Relaxed structures: Rb2CdHfSe4

Biaxial strain was applied to Rb2CdHfSe4 in the (0001) plane. Positive strain is tensile. Indices refer to the conventional cell of the ordered crystal (P-6m2). The atoms and the rest of the lattice relaxed, so that the only stress is the imposed one.

Rb2CdHfSe4 (P-6m2), -0.75% biaxial strain in the (0001) plane, relaxed in PBE (GPAW):
{"group": "P-6m2", "cell": {"a": 4.688, "c": 15.022}, "sites": [["Cd", "1b", 0, 0, 0.5], ["Hf", "1a", 0, 0, 0], ["Rb", "2h", "1/3", "2/3", 0.2854], ["Se", "1e", "2/3", "1/3", 0], ["Se", "1f", "2/3", "1/3", 0.5], ["Se", "2g", 0, 0, 0.1686]]}

Rb2CdHfSe4 (P-6m2), +0.75% biaxial strain in the (0001) plane, relaxed in PBE (GPAW):
{"group": "P-6m2", "cell": {"a": 4.758, "c": 14.794}, "sites": [["Cd", "1b", 0, 0, 0.5], ["Hf", "1a", 0, 0, 0], ["Rb", "2h", "1/3", "2/3", 0.2863], ["Se", "1e", "2/3", "1/3", 0], ["Se", "1f", "2/3", "1/3", 0.5], ["Se", "2g", 0, 0, 0.1709]]}

Rb2CdHfSe4 (P-6m2), +1.5% biaxial strain in the (0001) plane, relaxed in PBE (GPAW):
{"group": "P-6m2", "cell": {"a": 4.794, "c": 14.674}, "sites": [["Cd", "1b", 0, 0, 0.5], ["Hf", "1a", 0, 0, 0], ["Rb", "2h", "1/3", "2/3", 0.2868], ["Se", "1e", "2/3", "1/3", 0], ["Se", "1f", "2/3", "1/3", 0.5], ["Se", "2g", 0, 0, 0.1721]]}

Rb2CdHfSe4 (P-6m2), +1.5% biaxial strain in the (0001) plane, other dimensions held, relaxed in PBE (GPAW):
{"group": "P-6m2", "cell": {"a": 4.794, "c": 14.909}, "sites": [["Cd", "1b", 0, 0, 0.5], ["Hf", "1a", 0, 0, 0], ["Rb", "2h", "1/3", "2/3", 0.2833], ["Se", "1e", "2/3", "1/3", 0], ["Se", "1f", "2/3", "1/3", 0.5], ["Se", "2g", 0, 0, 0.1695]]}
